Relaxed structures from a DFT study of these cases:
- bis(ethylcyclopentadienyl)ruthenium adsorbed on a full inhibitor layer of trimethoxy(propyl)silane (bound by Si(nPr)(OMe)3 + H* → SiC5H13O2* + CH4O; 1.6 per nm²) on amorphous Ta2O5 with 4.7 OH per nm²
- the reaction O-H* + Ru(EtCp)2 → O-Ru(EtCp)* + EtCpH (Ru(EtCp)2 = bis(ethylcyclopentadienyl)ruthenium) at a full inhibitor layer of trimethoxy(propyl)silane (bound by Si(nPr)(OMe)3 + H* → SiC5H13O2* + CH4O; 1.6 per nm²) on amorphous Ta2O5 with 4.7 OH per nm²
- the reaction O-[C5H13O2Si]* + Ru(EtCp)2 → O-Ru(EtCp)* + [C5H13O2Si]EtCp (Ru(EtCp)2 = bis(ethylcyclopentadienyl)ruthenium) at a full inhibitor layer of trimethoxy(propyl)silane (bound by Si(nPr)(OMe)3 + H* → SiC5H13O2* + CH4O; 1.6 per nm²) on amorphous Ta2O5 with 4.7 OH per nm²
- bis(ethylcyclopentadienyl)ruthenium adsorbed on a full inhibitor layer of trimethoxy(propyl)silane (bound by Si(nPr)(OMe)3 + H* → SiC5H13O2* + CH4O; 1.6 per nm²), less one molecule per cell, on amorphous Ta2O5 with 4.7 OH per nm²
- the reaction O-H* + Ru(EtCp)2 → O-Ru(EtCp)* + EtCpH (Ru(EtCp)2 = bis(ethylcyclopentadienyl)ruthenium) at a full inhibitor layer of trimethoxy(propyl)silane (bound by Si(nPr)(OMe)3 + H* → SiC5H13O2* + CH4O; 1.6 per nm²), less one molecule per cell, on amorphous Ta2O5 with 4.7 OH per nm²
- the reaction O-[C5H13O2Si]* + Ru(EtCp)2 → O-Ru(EtCp)* + [C5H13O2Si]EtCp (Ru(EtCp)2 = bis(ethylcyclopentadienyl)ruthenium) at a full inhibitor layer of trimethoxy(propyl)silane (bound by Si(nPr)(OMe)3 + H* → SiC5H13O2* + CH4O; 1.6 per nm²), less one molecule per cell, on amorphous Ta2O5 with 4.7 OH per nm²

They can include metastable forms and reference structures, such as a clean host or a free molecule. Learned potentials proposed many of the starting structures, and made any amorphous part.

A slab (C19H42O68RuSiTa24), relaxed in r2SCAN+rVV10 with the first 49 atoms held:
155
Lattice="11.1278 0 0 -0.443 11.4116 0 0 0 30" pbc="T T F"
H 3.724 9.519 6
H 2.882 7.387 6.176
O 2.842 9.295 6.318
O 2.924 6.495 6.567
H 0.595 9.244 6.573
H 1.854 0.684 7.546
O 0.745 9.534 7.479
H 6.773 5.905 7.679
O 9.882 7.999 7.74
O 7.698 6.181 7.752
O 4.599 10.291 7.785
O 2.536 0.328 8.125
O 4.84 5.154 8.054
Ta 2.679 9.712 8.248
Ta 3.183 6.081 8.387
O 7.596 0.341 8.471
O 9.711 10.951 8.577
H 5.228 4.593 8.747
O 1.61 5.16 8.701
O 10.525 2.332 8.774
O 10.202 5.142 8.752
Ta 9.133 6.652 8.841
O 3.209 7.957 8.753
Ta 5.841 0.005 9.033
O 1.934 2.64 8.963
Ta 10.502 9.309 9.037
O 4.866 1.625 9.154
Ta 9.224 1.087 9.33
Ta 0.371 3.85 9.551
O 7.918 2.576 9.663
O 1.227 9.525 9.707
Ta 3.028 1.444 9.814
O 8.508 8.423 9.819
O 3.427 10.754 9.916
O -0.254 7.551 10.129
O 3.652 5.793 10.381
O 8.093 5.995 10.474
O 5.946 4.169 10.618
O 5.814 10.594 10.649
Ta 7.89 4.029 10.814
O 9.86 3.814 10.904
O 9.649 0.663 11.041
O 5.704 8.032 10.97
O 10.435 9.963 11.014
O 1.763 1.004 11.234
O 3.557 2.826 11.165
O 1.224 3.877 11.188
Ta 7.494 7.897 11.373
O 2.809 8.551 11.393
Ta 4.327 4.61 11.558
Ta 0.806 8.425 11.551
Ta 4.375 9.509 11.609
Ta -0.209 11.402 12.217
O 1.252 6.779 12.454
O 7.694 9.404 12.479
O 3.774 11.192 12.527
O -0.046 2.02 12.55
O 8.007 3.518 12.584
Ta 1.95 2.706 12.71
O 10.203 8.095 12.691
O 0.997 9.981 12.722
Ta 10.048 3.6 12.947
O 5.382 5.463 12.921
O 2.918 4.601 12.965
O 9.974 5.438 12.983
O 7.691 6.822 12.999
O 4.807 8.964 13.345
O 3.561 2.285 13.687
O 9.709 11.104 13.697
O 1.624 0.869 13.761
O 0.773 3.915 13.797
Ta 1.735 5.819 14.05
Ta 3.476 0.369 14.093
Ta 9.65 7.029 14.074
Ta 8.194 10.17 14.171
O 6.73 11.354 14.23
Ta 6.502 5.933 14.351
O 3.067 7.097 14.384
O 9.41 3.168 14.728
O 0.148 6.692 14.921
O 8.673 8.495 14.964
O 2.918 10.051 15.003
O 8.373 5.693 15.141
Ta 4.047 8.539 15.158
O 5.685 7.237 15.285
O 4.843 0.806 15.435
O 6.331 4.352 15.406
H 0.456 2.436 15.843
O 2.086 5.052 15.834
Ta 8.118 3.79 15.914
Ta 6.553 0.382 16.056
O 5.478 9.711 16.073
H 0.207 11.281 16.082
O 8.012 10.773 16.175
O 7.378 2.075 16.263
H 2.668 1.407 16.42
H 6.033 9.166 16.65
H 4.139 3.581 16.815
C 0.869 2.529 16.851
O 3.481 7.922 16.9
H 8.313 10.233 16.919
H 3.129 7.032 17.017
C 1.129 0.011 17.055
C 1.827 1.365 17.126
Si 1.539 4.243 17.127
H 1.384 10.597 17.213
H 0.587 7.05 17.295
H 7.999 7.309 17.298
H 0.012 2.433 17.532
O 8.866 4.23 17.563
H 9.807 4.545 17.688
C 4.085 3.988 17.829
O 0.258 5.056 17.811
H -0.094 11.368 17.82
O 6.319 0.174 17.929
H 4.675 4.91 17.85
H 2.298 1.486 18.107
C 7.812 8.026 18.084
O 2.743 4.265 18.24
C 0.389 6.439 18.178
H 9.809 9.026 18.349
H 4.525 3.267 18.521
H 5.632 7.735 18.541
H 5.914 10.809 18.497
H 10.578 6.751 18.637
C 8.769 8.945 18.635
H 9.455 0.75 18.669
C 6.561 8.249 18.747
H 1.201 6.557 18.901
H 8.006 1.096 19.595
C 8.126 9.735 19.647
C 9.052 0.8 19.683
H 6.542 4.514 19.705
C 6.759 9.295 19.715
H 9.193 4.96 19.906
H 9.59 1.583 20.221
Ru 8.037 7.633 20.215
H 4.891 6.334 20.349
H 6.011 9.677 20.397
C 8.753 10.866 20.402
H 4.223 4.717 20.588
H 9.813 10.638 20.552
C 6.385 4.816 20.745
C 8.848 5.655 20.657
C 4.994 5.411 20.924
C 7.504 5.726 21.146
H 10.682 6.834 21.173
H 6.463 3.895 21.338
C 9.631 6.644 21.326
H 8.303 10.929 21.397
H 4.795 5.645 21.971
C 7.468 6.773 22.124
C 8.776 7.339 22.235
H 6.597 7.092 22.675
H 9.066 8.148 22.888

A slab (C19H42O68RuSiTa24), relaxed in r2SCAN+rVV10 with the first 49 atoms held:
155
Lattice="11.1278 0 0 -0.443 11.4116 0 0 0 30" pbc="T T F"
H 3.724 9.519 6
H 2.882 7.387 6.176
O 2.842 9.295 6.318
O 2.924 6.495 6.567
H 0.595 9.244 6.573
H 1.854 0.684 7.546
O 0.745 9.534 7.479
H 6.773 5.905 7.679
O 9.882 7.999 7.74
O 7.698 6.181 7.752
O 4.599 10.291 7.785
O 2.536 0.328 8.125
O 4.84 5.154 8.054
Ta 2.679 9.712 8.248
Ta 3.183 6.081 8.387
O 7.596 0.341 8.471
O 9.711 10.951 8.577
H 5.228 4.593 8.747
O 1.61 5.16 8.701
O 10.525 2.332 8.774
O 10.202 5.142 8.752
Ta 9.133 6.652 8.841
O 3.209 7.957 8.753
Ta 5.841 0.005 9.033
O 1.934 2.64 8.963
Ta 10.502 9.309 9.037
O 4.866 1.625 9.154
Ta 9.224 1.087 9.33
Ta 0.371 3.85 9.551
O 7.918 2.576 9.663
O 1.227 9.525 9.707
Ta 3.028 1.444 9.814
O 8.508 8.423 9.819
O 3.427 10.754 9.916
O -0.254 7.551 10.129
O 3.652 5.793 10.381
O 8.093 5.995 10.474
O 5.946 4.169 10.618
O 5.814 10.594 10.649
Ta 7.89 4.029 10.814
O 9.86 3.814 10.904
O 9.649 0.663 11.041
O 5.704 8.032 10.97
O 10.435 9.963 11.014
O 1.763 1.004 11.234
O 3.557 2.826 11.165
O 1.224 3.877 11.188
Ta 7.494 7.897 11.373
O 2.809 8.551 11.393
Ta 0.806 8.429 11.545
Ta 4.328 4.609 11.556
Ta 4.375 9.516 11.608
Ta -0.214 11.4 12.226
O 1.232 6.764 12.417
O 7.688 9.404 12.482
O 3.773 11.2 12.526
O -0.039 2.021 12.554
O 8.012 3.519 12.586
Ta 1.956 2.705 12.711
O 10.194 8.092 12.683
O 0.987 9.977 12.727
O 5.388 5.454 12.917
Ta 10.054 3.597 12.951
O 2.922 4.595 12.961
O 9.981 5.434 12.978
O 7.692 6.819 12.994
O 4.823 8.992 13.341
O 3.568 2.281 13.685
O 9.687 11.106 13.697
O 1.626 0.864 13.765
O 0.787 3.918 13.813
Ta 1.739 5.836 14.016
Ta 3.475 0.369 14.097
Ta 9.651 7.022 14.066
Ta 8.18 10.156 14.178
Ta 6.5 5.932 14.349
O 3.082 7.118 14.257
O 6.688 11.311 14.264
O 9.42 3.147 14.727
O 0.156 6.701 14.902
O 8.67 8.484 14.961
O 2.885 10.042 14.982
O 8.375 5.673 15.13
Ta 4.019 8.534 15.13
O 5.668 7.243 15.258
O 6.317 4.358 15.413
O 4.792 0.781 15.502
O 2.166 5.198 15.845
H 0.741 2.512 15.87
Ta 8.103 3.762 15.893
Ta 6.521 0.345 16.086
O 5.395 9.695 16.138
O 7.35 2.048 16.213
O 7.981 10.722 16.19
H 0.053 0.174 16.535
H 2.359 2.206 16.456
H 5.919 9.135 16.734
C 1.372 2.589 16.762
H 2.996 6.928 16.813
O 3.363 7.825 16.794
H 8.279 10.169 16.922
Si 1.64 4.377 17.14
H 4.456 4.665 17.211
H 1.216 11.244 17.18
H 0.557 7.044 17.34
H 8.103 7.162 17.26
C 0.679 0.252 17.428
O 8.85 4.162 17.548
H 9.805 4.439 17.66
O 0.214 5.016 17.711
C 0.8 1.706 17.874
H 5.489 7.044 17.898
O 6.406 0.157 17.974
C 7.616 7.737 18.033
C 0.183 6.393 18.132
H 10.94 2.081 18.166
C 4.094 4.361 18.199
H -0.203 11.038 18.211
H 4.291 3.291 18.325
O 2.705 4.64 18.358
H 10.274 6.647 18.351
C 6.226 7.671 18.374
H 6.11 10.83 18.574
H 1.428 1.773 18.768
C 8.231 8.711 18.884
H 9.276 8.988 18.887
H 4.644 4.914 18.963
H 0.787 6.519 19.033
H 3.519 7.222 19.318
H 4.128 9.649 19.321
C 5.964 8.607 19.432
H 7.368 4.204 19.707
C 7.215 9.244 19.744
C 4.627 8.954 20.01
Ru 7.412 7.102 20.108
C 3.71 7.761 20.246
H 9.74 5.325 20.26
C 7.548 4.948 20.467
H 7.359 10.009 20.494
H 2.747 8.092 20.641
C 8.807 5.55 20.753
H 4.784 9.502 20.945
H 4.156 7.068 20.96
H 5.539 5.252 21.4
C 6.586 5.51 21.356
C 8.619 6.485 21.817
C 7.238 6.466 22.199
H 9.39 7.097 22.259
H 7.181 9.212 22.751
H 5.531 7.338 23.095
C 6.594 7.212 23.324
C 7.222 8.565 23.628
H 8.269 8.462 23.918
H 6.636 6.584 24.223
H 6.701 9.06 24.448

A slab (C19H42O68RuSiTa24), relaxed in r2SCAN+rVV10 with the first 49 atoms held:
155
Lattice="11.1278 0 0 -0.443 11.4116 0 0 0 30" pbc="T T F"
H 3.724 9.519 6
H 2.882 7.387 6.176
O 2.842 9.295 6.318
O 2.924 6.495 6.567
H 0.595 9.244 6.573
H 1.854 0.684 7.546
O 0.745 9.534 7.479
H 6.773 5.905 7.679
O 9.882 7.999 7.74
O 7.698 6.181 7.752
O 4.599 10.291 7.785
O 2.536 0.328 8.125
O 4.84 5.154 8.054
Ta 2.679 9.712 8.248
Ta 3.183 6.081 8.387
O 7.596 0.341 8.471
O 9.711 10.951 8.577
H 5.228 4.593 8.747
O 1.61 5.16 8.701
O 10.525 2.332 8.774
O 10.202 5.142 8.752
Ta 9.133 6.652 8.841
O 3.209 7.957 8.753
Ta 5.841 0.005 9.033
O 1.934 2.64 8.963
Ta 10.502 9.309 9.037
O 4.866 1.625 9.154
Ta 9.224 1.087 9.33
Ta 0.371 3.85 9.551
O 7.918 2.576 9.663
O 1.227 9.525 9.707
Ta 3.028 1.444 9.814
O 8.508 8.423 9.819
O 3.427 10.754 9.916
O -0.254 7.551 10.129
O 3.652 5.793 10.381
O 8.093 5.995 10.474
O 5.946 4.169 10.618
O 5.814 10.594 10.649
Ta 7.89 4.029 10.814
O 9.86 3.814 10.904
O 9.649 0.663 11.041
O 5.704 8.032 10.97
O 10.435 9.963 11.014
O 1.763 1.004 11.234
O 3.557 2.826 11.165
O 1.224 3.877 11.188
Ta 7.494 7.897 11.373
O 2.809 8.551 11.393
Ta 4.325 4.609 11.557
Ta 0.807 8.427 11.55
Ta 4.377 9.509 11.608
Ta -0.211 11.403 12.218
O 1.249 6.78 12.453
O 7.693 9.404 12.479
O 3.776 11.19 12.524
O -0.045 2.021 12.55
O 8.008 3.518 12.585
Ta 1.95 2.706 12.711
O 10.2 8.093 12.688
O 0.996 9.982 12.722
O 5.381 5.462 12.918
Ta 10.047 3.598 12.95
O 2.919 4.599 12.968
O 9.974 5.436 12.985
O 7.691 6.821 12.998
O 4.816 8.968 13.344
O 3.565 2.281 13.677
O 9.704 11.105 13.696
O 1.623 0.869 13.764
O 0.774 3.912 13.805
Ta 1.731 5.819 14.046
Ta 3.475 0.367 14.089
Ta 9.645 7.03 14.073
Ta 8.188 10.173 14.172
O 6.726 11.359 14.231
Ta 6.502 5.93 14.348
O 3.067 7.098 14.373
O 9.408 3.162 14.73
O 0.146 6.699 14.913
O 8.672 8.498 14.965
O 2.919 10.045 14.99
O 8.37 5.689 15.14
Ta 4.046 8.533 15.152
O 5.682 7.229 15.284
O 4.839 0.8 15.434
O 6.329 4.343 15.398
O 2.085 5.08 15.84
Ta 8.113 3.785 15.913
H 0.389 2.521 16.018
Ta 6.548 0.379 16.06
O 5.48 9.71 16.069
O 8.009 10.778 16.175
H 0.326 11.382 16.193
O 7.376 2.073 16.278
H 2.706 1.637 16.394
H 6.015 9.167 16.669
H 4.223 4.113 16.927
O 3.482 7.927 16.897
H 8.292 10.225 16.918
C 0.885 2.634 16.987
H 3.142 7.035 17.035
C 1.317 0.132 17.126
C 1.931 1.528 17.165
Si 1.517 4.37 17.179
H 1.632 10.762 17.214
H 0.562 7.191 17.254
H 7.857 7.306 17.31
O 8.851 4.245 17.562
H 0.101 2.501 17.746
H 9.767 4.623 17.683
O 0.215 5.205 17.791
O 6.306 0.167 17.933
H 0.61 0.016 17.952
C 4.066 4.274 17.997
H 2.465 1.665 18.111
C 0.354 6.592 18.144
C 7.708 8.025 18.103
O 2.692 4.502 18.315
H 4.653 5.144 18.304
H 9.713 9.031 18.259
H 4.427 3.398 18.544
H 5.867 10.801 18.502
H 9.604 0.637 18.555
H 10.543 6.913 18.595
C 8.69 8.947 18.601
H 5.554 7.732 18.674
C 6.492 8.248 18.828
H 1.163 6.712 18.869
H 8.132 1.108 19.389
C 9.158 0.771 19.543
H 6.977 4.385 19.492
C 8.098 9.742 19.639
C 6.738 9.3 19.778
H 9.576 5.142 19.913
H 9.711 1.561 20.056
Ru 8.046 7.635 20.223
C 8.763 10.879 20.348
C 6.748 4.603 20.539
H 6.024 9.689 20.492
H 9.805 10.607 20.545
H 5.733 5.008 20.571
C 9.081 5.754 20.652
H 6.132 2.56 20.954
C 7.71 5.63 21.039
H 7.824 2.895 21.338
H 10.701 7.14 21.344
H 8.287 11.024 21.322
C 6.815 3.311 21.358
C 9.676 6.807 21.413
C 7.467 6.612 22.052
C 8.677 7.338 22.284
H 6.547 3.495 22.401
H 6.522 6.776 22.551
H 8.812 8.145 22.989

A slab (C5H24O68SiTa24), relaxed in r2SCAN+rVV10 with the first 49 atoms held:
122
Lattice="11.1278 0 0 -0.443 11.4116 0 0 0 27.5" pbc="T T F"
H 3.724 9.519 6
H 2.882 7.387 6.176
O 2.842 9.295 6.318
O 2.924 6.495 6.567
H 0.595 9.244 6.573
H 1.854 0.684 7.546
O 0.745 9.534 7.479
H 6.773 5.905 7.679
O 9.882 7.999 7.74
O 7.698 6.181 7.752
O 4.599 10.291 7.785
O 2.536 0.328 8.125
O 4.84 5.154 8.054
Ta 2.679 9.712 8.248
Ta 3.183 6.081 8.387
O 7.596 0.341 8.471
O 9.711 10.951 8.577
H 5.228 4.593 8.747
O 1.61 5.16 8.701
O 10.525 2.332 8.774
O 10.202 5.142 8.752
Ta 9.133 6.652 8.841
O 3.209 7.957 8.753
Ta 5.841 0.005 9.033
O 1.934 2.64 8.963
Ta 10.502 9.309 9.037
O 4.866 1.625 9.154
Ta 9.224 1.087 9.33
Ta 0.371 3.85 9.551
O 7.918 2.576 9.663
O 1.227 9.525 9.707
Ta 3.028 1.444 9.814
O 8.508 8.423 9.819
O 3.427 10.754 9.916
O -0.254 7.551 10.129
O 3.652 5.793 10.381
O 8.093 5.995 10.474
O 5.946 4.169 10.618
O 5.814 10.594 10.649
Ta 7.89 4.029 10.814
O 9.86 3.814 10.904
O 9.649 0.663 11.041
O 5.704 8.032 10.97
O 10.435 9.963 11.014
O 1.763 1.004 11.234
O 3.557 2.826 11.165
O 1.224 3.877 11.188
Ta 7.494 7.897 11.373
O 2.809 8.551 11.393
Ta 4.327 4.61 11.558
Ta 0.805 8.424 11.551
Ta 4.376 9.509 11.609
Ta -0.205 11.403 12.214
O 1.239 6.778 12.446
O 7.698 9.415 12.465
O 3.775 11.2 12.525
O -0.044 2.022 12.557
O 8.006 3.512 12.583
Ta 1.951 2.711 12.712
O 10.188 8.096 12.689
O 0.993 9.978 12.725
O 5.382 5.458 12.925
Ta 10.043 3.598 12.954
O 2.916 4.604 12.964
O 9.967 5.437 12.987
O 7.679 6.828 13.001
O 4.808 8.972 13.342
O 3.57 2.295 13.689
O 9.715 11.108 13.696
O 1.637 0.871 13.759
O 0.774 3.918 13.802
Ta 1.733 5.825 14.046
Ta 3.491 0.384 14.091
Ta 9.642 7.029 14.075
Ta 8.199 10.169 14.153
O 6.735 11.344 14.242
O 3.07 7.108 14.347
Ta 6.493 5.936 14.359
O 9.4 3.173 14.735
O 0.144 6.704 14.912
O 8.656 8.499 14.966
O 2.926 10.068 15.01
O 8.364 5.69 15.13
Ta 4.03 8.54 15.157
O 5.675 7.248 15.287
O 4.866 0.806 15.444
O 6.323 4.353 15.414
O 2.087 5.098 15.839
H 0.404 2.542 15.926
Ta 8.111 3.802 15.925
Ta 6.569 0.388 16.074
O 5.479 9.707 16.08
H 0.22 11.397 16.105
O 8.031 10.789 16.168
O 7.388 2.071 16.298
H 2.657 1.552 16.39
H 6.14 9.117 16.462
C 0.859 2.632 16.917
O 3.426 7.929 16.874
H 8.453 10.367 16.92
H 4.163 3.71 17.044
H 3.105 7.034 17.034
C 1.165 0.122 17.067
C 1.849 1.484 17.132
Si 1.503 4.357 17.161
H 1.431 10.713 17.199
H 0.578 7.176 17.311
H 0.036 2.514 17.635
O 8.842 4.271 17.564
H 9.776 4.605 17.708
O 0.189 5.179 17.764
H 0.409 0.053 17.855
O 6.327 0.138 17.957
C 4.033 4.214 18.007
H 4.579 5.161 17.967
H 2.355 1.597 18.097
C 0.29 6.554 18.16
O 2.659 4.46 18.312
H 5.444 10.809 18.379
H 10.438 6.868 18.52
H 4.459 3.591 18.795
H 1.02 6.658 18.965

A slab (C19H42O68RuSiTa24), relaxed in r2SCAN+rVV10 with the first 49 atoms held:
155
Lattice="11.1278 0 0 -0.443 11.4116 0 0 0 30" pbc="T T F"
H 3.724 9.519 6
H 2.882 7.387 6.176
O 2.842 9.295 6.318
O 2.924 6.495 6.567
H 0.595 9.244 6.573
H 1.854 0.684 7.546
O 0.745 9.534 7.479
H 6.773 5.905 7.679
O 9.882 7.999 7.74
O 7.698 6.181 7.752
O 4.599 10.291 7.785
O 2.536 0.328 8.125
O 4.84 5.154 8.054
Ta 2.679 9.712 8.248
Ta 3.183 6.081 8.387
O 7.596 0.341 8.471
O 9.711 10.951 8.577
H 5.228 4.593 8.747
O 1.61 5.16 8.701
O 10.525 2.332 8.774
O 10.202 5.142 8.752
Ta 9.133 6.652 8.841
O 3.209 7.957 8.753
Ta 5.841 0.005 9.033
O 1.934 2.64 8.963
Ta 10.502 9.309 9.037
O 4.866 1.625 9.154
Ta 9.224 1.087 9.33
Ta 0.371 3.85 9.551
O 7.918 2.576 9.663
O 1.227 9.525 9.707
Ta 3.028 1.444 9.814
O 8.508 8.423 9.819
O 3.427 10.754 9.916
O -0.254 7.551 10.129
O 3.652 5.793 10.381
O 8.093 5.995 10.474
O 5.946 4.169 10.618
O 5.814 10.594 10.649
Ta 7.89 4.029 10.814
O 9.86 3.814 10.904
O 9.649 0.663 11.041
O 5.704 8.032 10.97
O 10.435 9.963 11.014
O 1.763 1.004 11.234
O 3.557 2.826 11.165
O 1.224 3.877 11.188
Ta 7.494 7.897 11.373
O 2.809 8.551 11.393
Ta 4.325 4.608 11.547
Ta 0.811 8.429 11.548
Ta 4.375 9.515 11.609
Ta -0.205 11.41 12.209
O 1.245 6.774 12.445
O 7.705 9.411 12.469
O 3.771 11.222 12.5
O -0.067 2.031 12.57
O 7.99 3.5 12.592
Ta 1.931 2.726 12.708
O 10.211 8.096 12.711
O 1 9.986 12.714
O 5.365 5.512 12.884
Ta 9.998 3.577 13.028
O 2.918 4.614 12.953
O 9.938 5.423 12.981
O 7.689 6.834 12.995
O 4.796 9.008 13.349
O 1.622 0.873 13.749
O 3.546 2.309 13.698
O 9.729 11.095 13.702
O 0.771 3.932 13.802
Ta 1.739 5.817 14.034
Ta 3.477 0.391 14.066
Ta 9.648 7.004 14.069
Ta 8.214 10.163 14.154
O 6.77 11.373 14.217
Ta 6.468 5.964 14.324
O 3.005 7.188 14.364
O 9.431 3.236 14.826
O 0.134 6.623 14.933
O 8.676 8.49 14.974
O 2.892 10.1 15.01
O 8.316 5.731 15.143
Ta 4 8.568 15.169
O 6.262 4.361 15.336
O 5.636 7.255 15.269
O 4.851 0.805 15.427
H 1.01 2.516 15.738
O 2.277 5.07 15.763
Ta 6.563 0.384 16.03
Ta 8.014 3.85 15.968
O 5.514 9.719 16.026
O 8.029 10.777 16.166
O 7.353 2.062 16.294
H 0.262 0.252 16.393
H 6.148 9.12 16.44
H 4.368 3.178 16.466
C 1.121 2.204 16.776
H 10.22 1.453 16.928
H 2.138 1.804 16.874
H 8.07 7.163 16.93
O 3.483 8.08 16.934
H 8.391 10.302 16.917
C 0.117 1.098 17.07
Si 2.19 4.779 17.342
H 0.741 7.687 17.287
H 3.022 7.347 17.38
C 4.425 3.317 17.548
H -0.059 3.842 17.532
O 8.433 4.364 17.637
H 5.655 6.087 17.602
C 0.951 3.437 17.677
H -0.198 6.252 17.746
H 5.467 3.501 17.818
O 6.308 0.099 17.934
C 7.62 7.172 17.911
O 3.66 4.44 17.979
C 0.634 6.901 18.037
H 0.212 0.738 18.1
H 4.095 2.404 18.054
O 1.855 6.175 18.172
H 5.402 10.724 18.235
C 6.354 6.574 18.267
H 1.013 3.149 18.734
H 9.536 2.894 18.944
H 6.906 2.185 19.05
H 0.404 7.35 19.007
C 8.2 7.728 19.076
H 9.145 8.246 19.136
Ru 8.008 5.559 19.351
H 3.759 8.073 19.485
C 6.143 6.774 19.652
H 10.88 5.043 19.88
H 4.354 5.671 19.891
C 9.43 3.261 19.962
C 6.975 2.37 20.125
C 9.901 4.68 20.159
C 7.302 7.455 20.16
H 5.164 3.544 20.316
C 7.983 3.433 20.371
C 4.894 6.468 20.405
H 7.385 1.43 20.525
H 4.925 1.804 20.463
C 4.008 7.718 20.485
H 9.946 2.551 20.63
C 5.598 2.625 20.713
H 3.076 7.487 21.004
H 4.51 8.526 21.022
C 9.104 5.281 21.16
H 7.444 7.749 21.19
C 7.893 4.509 21.265
H 5.135 6.122 21.415
H 9.348 6.157 21.743
H 5.635 2.708 21.803
H 7.05 4.745 21.9

A slab (C12H32O68RuSiTa24), relaxed in r2SCAN+rVV10 with the first 49 atoms held:
138
Lattice="11.1278 0 0 -0.443 11.4116 0 0 0 30" pbc="T T F"
H 3.724 9.519 6
H 2.882 7.387 6.176
O 2.842 9.295 6.318
O 2.924 6.495 6.567
H 0.595 9.244 6.573
H 1.854 0.684 7.546
O 0.745 9.534 7.479
H 6.773 5.905 7.679
O 9.882 7.999 7.74
O 7.698 6.181 7.752
O 4.599 10.291 7.785
O 2.536 0.328 8.125
O 4.84 5.154 8.054
Ta 2.679 9.712 8.248
Ta 3.183 6.081 8.387
O 7.596 0.341 8.471
O 9.711 10.951 8.577
H 5.228 4.593 8.747
O 1.61 5.16 8.701
O 10.525 2.332 8.774
O 10.202 5.142 8.752
Ta 9.133 6.652 8.841
O 3.209 7.957 8.753
Ta 5.841 0.005 9.033
O 1.934 2.64 8.963
Ta 10.502 9.309 9.037
O 4.866 1.625 9.154
Ta 9.224 1.087 9.33
Ta 0.371 3.85 9.551
O 7.918 2.576 9.663
O 1.227 9.525 9.707
Ta 3.028 1.444 9.814
O 8.508 8.423 9.819
O 3.427 10.754 9.916
O -0.254 7.551 10.129
O 3.652 5.793 10.381
O 8.093 5.995 10.474
O 5.946 4.169 10.618
O 5.814 10.594 10.649
Ta 7.89 4.029 10.814
O 9.86 3.814 10.904
O 9.649 0.663 11.041
O 5.704 8.032 10.97
O 10.435 9.963 11.014
O 1.763 1.004 11.234
O 3.557 2.826 11.165
O 1.224 3.877 11.188
Ta 7.494 7.897 11.373
O 2.809 8.551 11.393
Ta 4.331 4.623 11.558
Ta 0.813 8.42 11.553
Ta 4.373 9.522 11.618
Ta -0.213 11.404 12.214
O 1.237 6.759 12.443
O -0.043 2.022 12.533
O 7.715 9.416 12.452
O 3.767 11.205 12.517
O 8 3.501 12.582
Ta 1.957 2.704 12.698
O 10.228 8.096 12.728
O 0.993 9.983 12.718
O 5.369 5.574 12.864
Ta 10.043 3.578 12.962
O 2.927 4.599 12.959
O 9.916 5.427 13.033
O 7.708 6.839 13.023
O 4.81 9.003 13.362
O 3.553 2.281 13.684
O 9.678 11.135 13.679
O 1.604 0.87 13.761
O 0.77 3.918 13.787
Ta 1.713 5.786 14.044
Ta 3.446 0.36 14.086
Ta 9.655 7.025 14.091
Ta 8.184 10.168 14.157
Ta 6.468 5.976 14.334
O 2.985 7.155 14.346
O 6.587 11.185 14.263
O 9.446 3.118 14.72
O 8.674 8.527 14.949
O 0.141 6.637 14.95
O 2.829 10.049 14.955
Ta 3.966 8.529 15.139
O 6.282 4.308 15.194
O 8.33 5.768 15.281
O 5.58 7.229 15.263
O 4.743 0.781 15.506
H 0.873 2.634 15.829
Ta 8.012 3.671 15.816
O 2.244 5.052 15.767
Ta 6.461 0.283 16.059
O 7.275 1.988 16.146
O 8.037 10.862 16.125
O 5.372 9.711 16.173
H 0.171 0.353 16.416
H 4.499 3.063 16.484
H 2.159 1.827 16.702
C 1.149 2.244 16.81
O 3.468 8.089 16.92
H 7.302 8.767 16.941
H 8.589 10.632 16.877
H 5.223 9.452 17.091
C 0.183 1.128 17.189
H 10.295 1.521 17.29
H 0.704 7.523 17.294
Si 2.332 4.778 17.358
H 3.046 7.369 17.431
O 8.6 4.136 17.466
Ru 8.274 6.16 17.489
C 4.518 3.277 17.554
C 1.167 3.403 17.818
C 7.496 8.125 17.78
H 5.559 3.358 17.873
H 0.147 3.801 17.904
O 3.866 4.508 17.85
H 5.6 6.925 17.942
O 6.389 0.132 17.969
H -0.071 6.115 18.045
H 0.463 0.668 18.141
H 4.059 2.447 18.102
C 0.752 6.833 18.139
O 2.018 6.182 18.181
C 6.606 7.124 18.291
H 9.639 8.552 18.251
C 8.743 7.981 18.45
H 6.309 10.98 18.652
H 1.429 3.038 18.82
H 0.628 7.385 19.072
C 7.287 6.388 19.33
C 8.612 6.915 19.42
H 5.931 4.784 19.536
C 6.697 5.282 20.136
H 9.387 6.555 20.081
H 7.469 4.543 20.362
H 5.277 6.532 21.202
C 6.065 5.811 21.426
H 5.623 4.995 22
H 6.809 6.307 22.053
